Relaxed structures from a DFT study of Ta(NMe2)5 adsorbed on α-cristobalite SiO2(101) with 4.9 single silanols per nm²

They can include metastable forms and reference structures, such as a clean host or a free molecule. Learned potentials proposed many of the starting structures, and made any amorphous part.

A slab (C10H46N5O64Si32Ta), relaxed in r2SCAN+rVV10 with the first 40 atoms held:
158
Lattice="12.8567 0 0 -2.0524 12.6918 0 0 0 32" pbc="T T F"
H 7.08 2.814 5
H 3.353 5.987 5
H -0.375 9.16 5
H 8.755 12.333 5
H 1.73 0.184 5.474
H 10.859 3.357 5.474
H 7.132 6.53 5.474
H 3.405 9.703 5.474
O 5.86 1.102 6.332
O 2.133 4.275 6.332
O 11.262 7.448 6.332
O 7.535 10.621 6.332
Si 6.589 2.542 6.355
Si 2.862 5.715 6.355
Si -0.866 8.888 6.355
Si 8.264 12.061 6.355
Si 2.254 0.294 6.843
O 9.267 0.518 6.773
Si 11.383 3.467 6.843
O 5.539 3.691 6.773
Si 7.656 6.64 6.843
O 1.812 6.864 6.773
Si 3.929 9.813 6.843
O 10.941 10.037 6.773
O 0 2.816 6.898
O 9.129 5.989 6.898
O 5.402 9.162 6.898
O 1.675 12.335 6.898
Si 5.232 0.017 7.345
O 2.383 1.84 7.29
Si 1.505 3.19 7.345
O 11.512 5.013 7.29
Si 10.634 6.363 7.345
O 7.785 8.186 7.29
Si 6.907 9.536 7.345
O 4.058 11.358 7.29
O 7.806 2.577 7.414
O 4.078 5.75 7.414
O 0.351 8.923 7.414
O 9.48 12.096 7.414
Si 1.644 8.065 7.847
Si 9.102 1.716 7.861
O 10.407 2.671 7.864
Si 5.377 4.896 7.86
O 6.685 5.844 7.864
O 2.953 9.011 7.866
Si 10.785 11.24 7.852
O -0.777 12.202 7.861
O 5.256 0.686 8.803
O 1.529 3.817 8.832
O 10.655 6.992 8.828
O 6.951 10.147 8.835
O 1.371 7.489 9.33
O 8.899 1.153 9.364
O 5.179 4.392 9.388
O 10.648 10.674 9.361
Si 4.595 0.414 10.24
O -0.006 2.193 10.23
O 1.756 11.685 10.201
Si 0.832 3.579 10.259
O 9.187 5.333 10.25
Si 9.973 6.754 10.263
O 5.452 8.525 10.265
Si 6.262 9.934 10.278
O 3.555 1.617 10.558
O -0.162 4.808 10.586
O 8.962 7.971 10.582
O 5.267 11.164 10.557
Si 1.887 7.688 10.848
Si 9.313 1.334 10.921
Si 5.599 4.593 10.942
Si 11.088 10.916 10.903
O 3.351 7.037 10.986
O 10.804 0.763 11.184
O 7.074 3.991 11.203
O 2.041 9.248 11.229
O -0.294 10.354 11.239
O 9.407 2.907 11.315
O -1.704 12.489 11.269
O 5.751 0.445 11.35
Si 12.348 1.157 11.376
O 1.968 3.546 11.414
Si 8.635 4.321 11.397
O 5.686 6.138 11.416
O 11.126 6.768 11.396
Si 4.842 7.524 11.389
O 7.42 9.909 11.419
Si 1.284 10.668 11.381
Si 3.317 2.705 11.728
Si -0.403 5.915 11.742
Si 8.779 9.088 11.745
O 4.552 3.745 11.847
O 0.856 6.923 11.84
O 10.011 10.135 11.817
Si 4.956 12.182 11.807
O 8.293 0.53 11.878
O -0.276 1.855 12.842
O 4.906 8.236 12.843
O 1.668 11.35 12.813
O 8.874 5.026 12.854
H 4.764 9.198 12.905
H 2.636 11.341 13.01
H 3.286 0.985 13.143
O 3.033 1.918 13.134
H 9.8 5.143 13.111
O 4.588 11.406 13.13
H 0.641 1.832 13.15
H 6.68 2.054 13.2
H -0.459 4.24 13.221
O -0.737 5.161 13.152
H 8.388 7.459 13.212
O 8.7 8.37 13.199
H 8.095 11.399 13.707
H 9.01 2.421 13.986
H 5.569 1.157 14.229
C 6.341 1.928 14.231
H 6.941 9.507 14.344
H 5.803 11.562 14.278
H 9.815 0.287 14.421
H 5.89 2.873 14.558
C 7.796 11.912 14.626
C 8.568 2.471 14.987
N 7.447 1.549 15.093
H 8.241 3.507 15.142
N 6.476 11.439 15.082
C 6.492 9.969 15.224
H 5.471 9.611 15.317
H 2.579 10.478 15.309
H 8.548 11.717 15.392
H 2.526 12.238 15.356
H 9.343 2.232 15.718
C 2.677 11.347 15.967
H 7.07 9.655 16.095
Ta 7.307 0.173 16.47
N 3.977 11.375 16.604
H 6.625 3.216 16.706
H 1.874 11.309 16.716
H 4.075 9.293 16.955
H 4.957 3.144 17.301
N 6.064 1.363 17.536
C 5.987 2.811 17.488
C 4.195 10.246 17.485
H 7.465 10.968 17.477
N 8.827 0.248 17.732
H 5.202 10.266 17.912
H 8.711 12.131 17.938
C 7.661 11.848 18.084
H 8.476 2.262 18.249
H 3.478 10.253 18.318
H 6.296 3.258 18.445
H 4.171 1.222 18.459
H 10.143 1.714 18.465
C 5.206 0.884 18.606
C 9.091 1.417 18.555
H 3.156 12.489 18.654
H 7.538 11.569 19.14
H 8.889 1.212 19.615
H 5.534 1.27 19.582

A slab (C10H46N5O64Si32Ta), relaxed in r2SCAN+rVV10 with the first 40 atoms held:
158
Lattice="12.8567 0 0 -2.0524 12.6918 0 0 0 32" pbc="T T F"
H 7.08 2.814 5
H 3.353 5.987 5
H -0.375 9.16 5
H 8.755 12.333 5
H 1.73 0.184 5.474
H 10.859 3.357 5.474
H 7.132 6.53 5.474
H 3.405 9.703 5.474
O 5.86 1.102 6.332
O 2.133 4.275 6.332
O 11.262 7.448 6.332
O 7.535 10.621 6.332
Si 6.589 2.542 6.355
Si 2.862 5.715 6.355
Si -0.866 8.888 6.355
Si 8.264 12.061 6.355
Si 2.254 0.294 6.843
O 9.267 0.518 6.773
Si 11.383 3.467 6.843
O 5.539 3.691 6.773
Si 7.656 6.64 6.843
O 1.812 6.864 6.773
Si 3.929 9.813 6.843
O 10.941 10.037 6.773
O 0 2.816 6.898
O 9.129 5.989 6.898
O 5.402 9.162 6.898
O 1.675 12.335 6.898
Si 5.232 0.017 7.345
O 2.383 1.84 7.29
Si 1.505 3.19 7.345
O 11.512 5.013 7.29
Si 10.634 6.363 7.345
O 7.785 8.186 7.29
Si 6.907 9.536 7.345
O 4.058 11.358 7.29
O 7.806 2.577 7.414
O 4.078 5.75 7.414
O 0.351 8.923 7.414
O 9.48 12.096 7.414
Si 1.647 8.064 7.845
Si 9.105 1.719 7.855
O 10.408 2.673 7.864
Si 5.377 4.893 7.855
O 6.681 5.846 7.864
O 2.953 9.016 7.866
Si 10.782 11.239 7.852
O -0.774 12.196 7.862
O 5.255 0.661 8.824
O 1.535 3.834 8.822
O 10.653 7.009 8.821
O 6.933 10.137 8.842
O 1.406 7.475 9.327
O 8.916 1.151 9.358
O 5.184 4.333 9.361
O 10.606 10.673 9.354
O 0.06 2.176 10.223
O 9.182 5.351 10.223
O 1.764 11.679 10.238
Si 4.591 0.408 10.267
Si 0.853 3.588 10.257
Si 9.974 6.766 10.26
O 5.463 8.522 10.325
Si 6.282 9.915 10.3
O 3.565 1.607 10.611
O -0.164 4.795 10.589
O 8.966 7.979 10.6
O 5.284 11.153 10.597
Si 1.909 7.676 10.848
Si 9.384 1.368 10.895
Si 5.644 4.542 10.901
Si 11.079 10.895 10.888
O 3.371 7.026 11.032
O 10.858 0.765 11.147
O 7.119 3.937 11.148
O -0.308 10.284 11.146
O 2.057 9.242 11.219
O 9.494 2.937 11.265
O 5.74 6.096 11.318
O -1.663 12.464 11.259
O 5.753 0.429 11.393
Si 12.406 1.144 11.37
O 2.006 3.596 11.393
Si 8.666 4.319 11.368
O 11.132 6.766 11.388
Si 4.884 7.468 11.415
O 7.438 9.93 11.432
Si 1.247 10.63 11.368
Si 3.329 2.736 11.749
Si -0.402 5.911 11.741
Si 5.027 12.261 11.747
O 8.335 0.585 11.849
O 4.597 3.733 11.838
O 0.861 6.92 11.824
Si 8.784 9.089 11.774
O 10.021 10.128 11.831
O -0.22 1.846 12.826
O 8.888 5.022 12.823
O 1.504 11.285 12.84
O 5.017 8.178 12.858
H 9.802 5.067 13.138
H 2.422 11.258 13.148
H 0.685 1.801 13.167
O 2.983 2.026 13.176
O -0.726 5.177 13.159
H 8.455 7.429 13.224
O 8.672 8.368 13.219
O 4.677 11.513 13.153
H 3.367 1.159 13.343
H -0.421 4.268 13.264
H 5.052 10.631 13.277
H 2.826 6.161 13.386
H 2.608 8.565 13.627
H 4.626 7.772 13.683
H 5.717 5.022 13.911
H 6.577 6.496 14.39
C 2.941 6.07 14.473
H 6.701 9.784 14.609
H 3.571 5.211 14.682
C 6.3 5.492 14.717
C 2.612 8.4 14.71
H 7.217 4.901 14.832
H 1.935 5.869 14.87
H 1.573 8.202 14.999
N 3.502 7.29 15.056
H 2.931 9.322 15.197
H 5.098 9.946 15.377
H 4.679 3.642 15.622
C 6.158 9.763 15.563
H 8.379 8.357 15.711
N 5.557 5.537 15.965
N 6.344 8.486 16.229
H 6.531 10.589 16.184
C 5.238 4.192 16.394
H 6.15 3.612 16.593
C 7.732 8.255 16.589
Ta 4.843 7.298 16.67
H 7.861 7.254 17
H 1.703 7.673 17.124
H 4.635 4.21 17.303
H 8.067 8.981 17.343
H 1.606 9.431 17.342
N 3.54 8.596 17.545
C 2.105 8.514 17.689
H 6.968 5.564 18.017
H 3.649 10.598 18.197
H 5.16 9.68 18.346
C 4.074 9.613 18.436
N 5.141 6.497 18.514
H 1.814 8.38 18.742
C 6.303 5.697 18.867
H 6.014 4.699 19.23
H 3.364 7.123 19.454
H 3.836 9.403 19.489
H 6.865 6.182 19.678
C 4.256 6.54 19.663
H 3.94 5.527 19.953
H 4.762 6.975 20.537

A slab (C10H46N5O64Si32Ta), relaxed in r2SCAN+rVV10 with the first 40 atoms held:
158
Lattice="12.8567 0 0 -2.0524 12.6918 0 0 0 32" pbc="T T F"
H 7.08 2.814 5
H 3.353 5.987 5
H -0.375 9.16 5
H 8.755 12.333 5
H 1.73 0.184 5.474
H 10.859 3.357 5.474
H 7.132 6.53 5.474
H 3.405 9.703 5.474
O 5.86 1.102 6.332
O 2.133 4.275 6.332
O 11.262 7.448 6.332
O 7.535 10.621 6.332
Si 6.589 2.542 6.355
Si 2.862 5.715 6.355
Si -0.866 8.888 6.355
Si 8.264 12.061 6.355
Si 2.254 0.294 6.843
O 9.267 0.518 6.773
Si 11.383 3.467 6.843
O 5.539 3.691 6.773
Si 7.656 6.64 6.843
O 1.812 6.864 6.773
Si 3.929 9.813 6.843
O 10.941 10.037 6.773
O 0 2.816 6.898
O 9.129 5.989 6.898
O 5.402 9.162 6.898
O 1.675 12.335 6.898
Si 5.232 0.017 7.345
O 2.383 1.84 7.29
Si 1.505 3.19 7.345
O 11.512 5.013 7.29
Si 10.634 6.363 7.345
O 7.785 8.186 7.29
Si 6.907 9.536 7.345
O 4.058 11.358 7.29
O 7.806 2.577 7.414
O 4.078 5.75 7.414
O 0.351 8.923 7.414
O 9.48 12.096 7.414
Si 9.107 1.721 7.851
O 10.409 2.676 7.863
Si 5.377 4.892 7.856
O 6.68 5.846 7.864
Si 1.648 8.065 7.852
O 2.953 9.017 7.866
Si 10.776 11.238 7.851
O -0.773 12.187 7.865
O 5.264 0.622 8.841
O 1.544 3.844 8.816
O 10.671 7.006 8.822
O 6.929 10.161 8.831
O 1.435 7.493 9.349
O 10.535 10.681 9.347
O 8.923 1.16 9.353
O 5.186 4.328 9.361
O 0.144 2.111 10.187
O 9.201 5.335 10.21
Si 4.63 0.374 10.302
Si 0.885 3.551 10.252
Si 9.999 6.745 10.258
O 5.481 8.506 10.269
Si 6.274 9.92 10.283
O 1.777 11.659 10.303
O 3.613 1.589 10.623
O -0.17 4.722 10.605
O 8.987 7.95 10.605
O 5.27 11.137 10.62
Si 9.419 1.376 10.88
Si 5.661 4.525 10.899
Si 1.913 7.671 10.884
Si 11.055 10.85 10.87
O -0.336 10.2 11.007
O 10.896 0.766 11.1
O 7.141 3.924 11.128
O 3.391 7.066 11.092
Si 12.446 1.114 11.346
O 9.534 2.941 11.266
O 5.768 6.088 11.297
O 2.008 9.223 11.322
O -1.661 12.405 11.296
O 5.791 0.391 11.427
O 2.045 3.583 11.378
Si 8.685 4.309 11.36
O 11.157 6.734 11.389
Si 4.924 7.462 11.383
O 7.442 9.92 11.402
Si 1.182 10.616 11.391
Si -0.39 5.853 11.744
O 8.38 0.602 11.837
Si 3.36 2.716 11.755
O 4.625 3.722 11.85
O 0.884 6.846 11.828
Si 8.762 9.062 11.763
O 10.028 10.067 11.847
Si 5.09 12.257 11.786
O -0.191 1.863 12.781
O 8.903 5.026 12.813
O 1.327 11.326 12.835
O 5.046 8.143 12.858
H 0.709 1.81 13.137
O 2.983 1.999 13.17
H 9.802 4.971 13.167
O -0.728 5.13 13.166
H 8.686 7.386 13.239
H 5.938 8.254 13.21
O 8.471 8.325 13.184
O 5.011 11.56 13.243
H 3.325 1.111 13.332
H -0.439 4.214 13.261
H -0.224 8.837 13.323
H 4.57 10.707 13.291
H 1.138 10.812 13.67
H 2.175 8.664 13.756
H -0.577 12.235 14.308
C -0.408 9.056 14.381
H -1.263 9.73 14.443
H 4.922 0.508 14.628
H 10.539 12.3 14.629
C 1.943 8.786 14.819
H -0.671 8.106 14.866
N 0.779 9.661 14.995
C -1.327 12.523 15.048
H 0.781 0.923 15.18
H 1.756 7.786 15.231
H 3.135 11.57 15.242
H 2.818 9.205 15.315
C 2.849 12.58 15.535
H 3.274 1.957 15.782
H 5.687 0.276 16.198
N 1.537 12.595 16.155
N -1.138 11.825 16.306
C 3.245 1.234 16.607
Ta 0.614 10.854 16.628
H 10.968 9.229 16.723
H 9.686 11.901 16.879
H 2.244 1.243 17.042
C 10.678 12.213 17.234
H 12.694 0.615 17.35
H 3.949 1.597 17.374
H 1.804 8.372 17.676
N 2.282 10.427 17.712
H 3.537 8.736 17.762
C 11.214 9.17 17.783
H 11.29 8.109 18.059
C 2.542 9.051 18.105
N -0.396 9.857 18.075
H 4.24 11.11 18.124
H 10.852 11.775 18.215
H 2.97 12.35 18.192
H 10.368 9.59 18.345
C 3.196 11.308 18.408
H 2.521 8.925 19.197
C -0.16 9.862 19.502
H 3.132 11.163 19.497
H 0.771 10.375 19.74
H -0.111 8.84 19.904
H -0.975 10.373 20.038

A slab (C10H46N5O64Si32Ta), relaxed in r2SCAN+rVV10 with the first 40 atoms held:
158
Lattice="12.8567 0 0 -2.0524 12.6918 0 0 0 32" pbc="T T F"
H 7.08 2.814 5
H 3.353 5.987 5
H -0.375 9.16 5
H 8.755 12.333 5
H 1.73 0.184 5.474
H 10.859 3.357 5.474
H 7.132 6.53 5.474
H 3.405 9.703 5.474
O 5.86 1.102 6.332
O 2.133 4.275 6.332
O 11.262 7.448 6.332
O 7.535 10.621 6.332
Si 6.589 2.542 6.355
Si 2.862 5.715 6.355
Si -0.866 8.888 6.355
Si 8.264 12.061 6.355
Si 2.254 0.294 6.843
O 9.267 0.518 6.773
Si 11.383 3.467 6.843
O 5.539 3.691 6.773
Si 7.656 6.64 6.843
O 1.812 6.864 6.773
Si 3.929 9.813 6.843
O 10.941 10.037 6.773
O 0 2.816 6.898
O 9.129 5.989 6.898
O 5.402 9.162 6.898
O 1.675 12.335 6.898
Si 5.232 0.017 7.345
O 2.383 1.84 7.29
Si 1.505 3.19 7.345
O 11.512 5.013 7.29
Si 10.634 6.363 7.345
O 7.785 8.186 7.29
Si 6.907 9.536 7.345
O 4.058 11.358 7.29
O 7.806 2.577 7.414
O 4.078 5.75 7.414
O 0.351 8.923 7.414
O 9.48 12.096 7.414
Si 10.776 11.238 7.845
Si 9.107 1.719 7.855
O 10.409 2.674 7.864
Si 5.377 4.894 7.858
O 6.682 5.845 7.864
Si 1.645 8.064 7.851
O 2.952 9.015 7.866
O -0.773 12.188 7.866
O 5.256 0.614 8.849
O 1.549 3.845 8.815
O 10.659 7.015 8.819
O 6.971 10.149 8.831
O 1.396 7.499 9.343
O 10.537 10.664 9.333
O 8.928 1.161 9.362
O 5.185 4.347 9.369
O 0.163 2.102 10.188
O 9.244 5.308 10.203
Si 4.656 0.36 10.325
Si 0.896 3.545 10.252
Si 10.008 6.736 10.264
O 5.48 8.511 10.255
Si 6.311 9.903 10.277
O 1.807 11.64 10.335
O -0.166 4.703 10.613
O 8.98 7.918 10.643
O 5.322 11.141 10.573
O 3.638 1.566 10.681
Si 11.07 10.834 10.847
Si 9.424 1.359 10.893
Si 5.67 4.548 10.905
Si 1.92 7.634 10.867
O 3.4 7.015 10.975
O -0.322 10.168 10.974
O 10.912 0.767 11.106
O 7.148 3.937 11.115
Si 12.471 1.094 11.338
O 9.52 2.92 11.301
O 5.763 6.101 11.337
O 2.026 9.181 11.339
O -1.632 12.39 11.26
O 5.828 0.365 11.438
O 2.06 3.576 11.372
Si 8.695 4.307 11.361
O 11.184 6.734 11.374
Si 4.904 7.471 11.362
O 7.457 9.882 11.417
Si 1.192 10.563 11.369
Si -0.38 5.842 11.746
Si 3.379 2.732 11.772
O 0.913 6.81 11.832
Si 8.796 9.05 11.794
O 10.047 10.076 11.834
Si 5.115 12.198 11.783
O 8.405 0.557 11.857
O 4.648 3.727 11.857
O -0.146 1.809 12.789
O 8.882 5.042 12.803
O 5.013 8.118 12.84
O 1.285 11.273 12.837
H 4.978 9.079 12.948
H 0.767 1.79 13.112
H 9.79 5.112 13.129
O 4.976 11.303 13.113
O 2.988 2.075 13.214
O -0.74 5.129 13.167
H -0.448 4.216 13.277
H 8.321 7.495 13.315
O 8.69 8.383 13.264
H 3.469 1.285 13.482
H 8.587 12.373 13.462
H 1.068 10.731 13.6
H 4.807 11.648 14.046
H 4.924 0.12 14.133
H 9.199 2.072 14.243
H 7.697 3.012 14.229
H 7.7 11.038 14.204
H 6.227 1.304 14.313
C 8.435 11.819 14.397
H 9.392 11.342 14.654
C 5.586 0.615 14.861
H 11.334 1.591 14.896
C 8.526 2.664 14.862
H 6.513 9.044 14.927
H 4.908 9.765 15.077
H 9.052 3.57 15.198
N 10.04 0.01 15.461
H 4.958 1.197 15.549
H 2.8 10.799 15.462
C 5.785 9.46 15.637
N 4.315 12.29 15.562
C 11.054 0.999 15.777
N 8.042 1.894 15.989
H 11.967 0.505 16.139
H 6.293 3.089 16.096
C 3.374 11.374 16.205
H 5.489 8.639 16.307
H 8.271 9.661 16.386
N 6.355 10.564 16.378
Ta 6.221 12.605 16.384
H 10.705 1.682 16.552
C 7.091 2.699 16.741
H 2.65 11.933 16.814
H 3.888 10.667 16.852
C 7.535 10.076 17.088
H 7.591 3.57 17.188
H 6.633 2.12 17.544
H 8.021 10.871 17.656
H 7.26 9.276 17.791
H 9.275 2.058 18.325
N 8.35 0.17 18.352
H 5.405 11.012 18.804
C 8.944 1.305 19.037
C 5.82 11.88 19.313
H 9.808 0.989 19.638
H 8.223 1.772 19.721
H 6.636 11.54 19.966
H 5.043 12.313 19.956

A slab (C10H46N5O64Si32Ta), relaxed in r2SCAN+rVV10 with the first 40 atoms held:
158
Lattice="12.8567 0 0 -2.0524 12.6918 0 0 0 32" pbc="T T F"
H 7.08 2.814 5
H 3.353 5.987 5
H -0.375 9.16 5
H 8.755 12.333 5
H 1.73 0.184 5.474
H 10.859 3.357 5.474
H 7.132 6.53 5.474
H 3.405 9.703 5.474
O 5.86 1.102 6.332
O 2.133 4.275 6.332
O 11.262 7.448 6.332
O 7.535 10.621 6.332
Si 6.589 2.542 6.355
Si 2.862 5.715 6.355
Si -0.866 8.888 6.355
Si 8.264 12.061 6.355
Si 2.254 0.294 6.843
O 9.267 0.518 6.773
Si 11.383 3.467 6.843
O 5.539 3.691 6.773
Si 7.656 6.64 6.843
O 1.812 6.864 6.773
Si 3.929 9.813 6.843
O 10.941 10.037 6.773
O 0 2.816 6.898
O 9.129 5.989 6.898
O 5.402 9.162 6.898
O 1.675 12.335 6.898
Si 5.232 0.017 7.345
O 2.383 1.84 7.29
Si 1.505 3.19 7.345
O 11.512 5.013 7.29
Si 10.634 6.363 7.345
O 7.785 8.186 7.29
Si 6.907 9.536 7.345
O 4.058 11.358 7.29
O 7.806 2.577 7.414
O 4.078 5.75 7.414
O 0.351 8.923 7.414
O 9.48 12.096 7.414
Si 9.108 1.722 7.847
O 10.409 2.678 7.863
Si 5.377 4.89 7.851
O 6.678 5.848 7.864
Si 1.65 8.064 7.854
O 2.952 9.02 7.864
Si 10.781 11.238 7.855
O -0.775 12.195 7.864
O 5.247 0.662 8.819
O 1.527 3.829 8.826
O 10.66 7.016 8.818
O 6.884 10.17 8.832
O 8.933 1.158 9.348
O 5.191 4.288 9.339
O 1.454 7.484 9.349
O 10.602 10.668 9.358
O 9.174 5.365 10.207
O 1.736 11.691 10.242
Si 4.573 0.417 10.258
O 0.072 2.176 10.255
Si 0.857 3.593 10.269
Si 9.972 6.775 10.251
O 5.444 8.545 10.314
Si 6.231 9.961 10.295
O 3.548 1.625 10.582
O -0.163 4.8 10.598
O 8.964 7.988 10.583
O 5.232 11.178 10.652
Si 9.402 1.394 10.877
Si 5.66 4.518 10.872
Si 1.926 7.692 10.886
Si 11.069 10.878 10.897
O 7.135 3.916 11.138
O 3.387 7.062 11.135
O 10.862 0.771 11.158
O 9.53 2.962 11.249
O 5.776 6.088 11.207
O -0.317 10.277 11.164
O 2.051 9.259 11.251
O -1.678 12.445 11.273
O 5.728 0.453 11.383
Si 12.411 1.136 11.39
O 2.013 3.611 11.403
Si 8.676 4.328 11.356
O 11.125 6.778 11.386
Si 4.93 7.451 11.402
O 7.427 9.98 11.387
Si 1.237 10.644 11.383
Si 3.337 2.741 11.738
Si -0.406 5.923 11.742
Si 8.736 9.102 11.74
O 8.336 0.638 11.818
O 4.609 3.736 11.826
O 0.86 6.923 11.834
O 10.012 10.094 11.84
Si 5.016 12.323 11.788
O 8.906 5.039 12.807
O 1.489 11.321 12.846
O -0.217 1.81 12.861
O 5.113 8.015 12.908
H 9.814 5.005 13.142
H 0.693 1.779 13.188
O 3.003 2.007 13.156
O -0.766 5.198 13.158
H 6.019 8.158 13.206
O 8.397 8.368 13.154
H 2.387 11.241 13.198
O 4.744 11.683 13.236
H 3.384 1.132 13.3
H -0.378 4.333 13.327
H 8.715 7.465 13.27
H 7.633 11.504 13.482
H 6.233 2.067 13.552
H 7.971 2.037 13.901
H 5.365 11.869 14.001
H 9.953 0.423 14.166
H 7.024 3.495 14.225
C 7.005 2.396 14.261
C 7.752 12.066 14.415
H 6.315 9.89 14.659
H 8.655 11.691 14.914
H 9.864 3.833 15.205
N 6.567 11.893 15.264
H 3.568 12.067 15.373
H 4.679 2.386 15.455
N 6.726 1.893 15.593
H 11.4 1.929 15.588
C 6.399 10.471 15.584
H 8.271 3.811 15.989
C 5.536 2.517 16.131
C 9.308 3.503 16.096
H 7.259 10.084 16.144
H 5.494 10.315 16.171
N 9.411 2.072 16.274
H 5.673 3.603 16.256
C 3.237 11.989 16.409
C 10.807 1.719 16.489
H 2.315 12.579 16.515
Ta 7.985 0.643 16.55
H 2.975 10.94 16.606
H 10.914 0.658 16.723
H 9.743 4.041 16.952
H 5.283 2.094 17.103
H 11.247 2.294 17.316
N 4.272 12.441 17.328
H 6.365 10.972 18.345
N 8.813 0.349 18.372
C 3.771 12.379 18.684
H 4.872 0.233 18.777
H 9.307 2.338 18.816
H 3.569 11.343 18.995
C 6.818 11.728 18.987
H 7.862 11.439 19.173
C 9.304 1.355 19.287
H 6.535 0.127 19.379
H 10.327 1.125 19.621
H 6.299 11.698 19.956
H 8.681 1.413 20.193

A slab (C10H46N5O64Si32Ta), relaxed in r2SCAN+rVV10 with the first 40 atoms held:
158
Lattice="12.8567 0 0 -2.0524 12.6918 0 0 0 32" pbc="T T F"
H 7.08 2.814 5
H 3.353 5.987 5
H -0.375 9.16 5
H 8.755 12.333 5
H 1.73 0.184 5.474
H 10.859 3.357 5.474
H 7.132 6.53 5.474
H 3.405 9.703 5.474
O 5.86 1.102 6.332
O 2.133 4.275 6.332
O 11.262 7.448 6.332
O 7.535 10.621 6.332
Si 6.589 2.542 6.355
Si 2.862 5.715 6.355
Si -0.866 8.888 6.355
Si 8.264 12.061 6.355
Si 2.254 0.294 6.843
O 9.267 0.518 6.773
Si 11.383 3.467 6.843
O 5.539 3.691 6.773
Si 7.656 6.64 6.843
O 1.812 6.864 6.773
Si 3.929 9.813 6.843
O 10.941 10.037 6.773
O 0 2.816 6.898
O 9.129 5.989 6.898
O 5.402 9.162 6.898
O 1.675 12.335 6.898
Si 5.232 0.017 7.345
O 2.383 1.84 7.29
Si 1.505 3.19 7.345
O 11.512 5.013 7.29
Si 10.634 6.363 7.345
O 7.785 8.186 7.29
Si 6.907 9.536 7.345
O 4.058 11.358 7.29
O 7.806 2.577 7.414
O 4.078 5.75 7.414
O 0.351 8.923 7.414
O 9.48 12.096 7.414
Si 9.109 1.723 7.845
O 10.408 2.679 7.863
Si 5.378 4.89 7.852
O 6.678 5.848 7.863
Si 1.649 8.064 7.853
O 2.953 9.018 7.864
Si 10.78 11.238 7.854
O -0.775 12.195 7.864
O 5.252 0.652 8.825
O 1.526 3.829 8.826
O 10.664 7.015 8.818
O 6.888 10.162 8.837
O 8.94 1.151 9.343
O 5.195 4.294 9.343
O 1.44 7.488 9.348
O 10.594 10.669 9.356
O 9.16 5.377 10.206
Si 9.971 6.779 10.248
O 1.727 11.684 10.24
Si 4.574 0.406 10.262
O 0.07 2.174 10.253
Si 0.857 3.59 10.268
O 5.443 8.547 10.326
Si 6.236 9.958 10.301
O 3.554 1.62 10.582
O -0.163 4.797 10.599
O 8.97 8 10.577
O 5.247 11.185 10.651
Si 9.404 1.401 10.871
Si 5.661 4.52 10.879
Si 1.92 7.688 10.883
Si 11.065 10.877 10.893
O 7.135 3.917 11.147
O 3.38 7.05 11.107
O -0.323 10.264 11.148
O 10.86 0.771 11.164
O 9.541 2.973 11.224
O 5.773 6.089 11.222
O 2.051 9.254 11.257
O -1.675 12.444 11.269
O 5.715 0.424 11.401
Si 12.412 1.134 11.39
O 2.014 3.606 11.4
Si 8.677 4.331 11.353
O 11.121 6.773 11.387
Si 4.915 7.448 11.403
O 7.426 9.972 11.401
Si 1.228 10.635 11.378
Si 3.338 2.737 11.737
Si -0.409 5.92 11.742
Si 8.742 9.1 11.745
O 8.323 0.669 11.809
O 4.609 3.733 11.827
O 0.857 6.92 11.835
O 10.008 10.104 11.843
Si 5.026 12.325 11.792
O 8.917 5.033 12.808
O 1.463 11.315 12.843
O -0.214 1.806 12.861
O 5.051 8.012 12.914
H 9.83 5.005 13.131
H 0.696 1.771 13.188
O 3.002 2.001 13.155
O -0.771 5.196 13.158
H 8.706 7.436 13.245
H 5.941 8.194 13.236
O 8.428 8.355 13.157
H 2.347 11.213 13.22
O 4.799 11.682 13.247
H 3.384 1.127 13.295
H -0.374 4.336 13.333
H 7.741 11.618 13.406
H 6.249 2.053 13.596
H 7.992 2.045 13.922
H 5.444 11.882 13.986
H 10.017 0.53 14.12
C 7.025 2.379 14.303
H 7.026 3.479 14.293
C 7.859 12.163 14.349
H 6.538 9.93 14.582
H 8.786 11.814 14.822
N 6.7 11.93 15.218
H 9.772 3.968 15.288
H 3.695 11.969 15.436
H 11.413 2.111 15.517
H 4.706 2.258 15.513
C 6.593 10.498 15.517
N 6.771 1.839 15.626
H 8.208 3.816 16.113
H 7.47 10.137 16.069
H 5.696 10.293 16.1
C 5.565 2.413 16.181
C 9.264 3.563 16.175
N 9.449 2.133 16.28
H 5.664 3.502 16.316
C 10.866 1.842 16.432
Ta 8.101 0.63 16.547
C 3.396 11.889 16.481
H 11.034 0.781 16.623
H 2.459 12.45 16.61
H 3.173 10.834 16.692
H 9.694 4.082 17.046
H 5.338 1.972 17.152
H 11.311 2.409 17.262
N 4.442 12.376 17.369
N 9.001 0.32 18.335
H 6.593 10.936 18.275
C 3.98 12.309 18.738
H 9.459 2.309 18.818
H 5.074 0.145 18.857
C 7.039 11.689 18.925
H 3.807 11.27 19.056
H 8.09 11.418 19.095
C 9.492 1.315 19.263
H 6.755 0.072 19.412
H 10.528 1.102 19.565
H 6.53 11.631 19.899
H 8.891 1.334 20.185
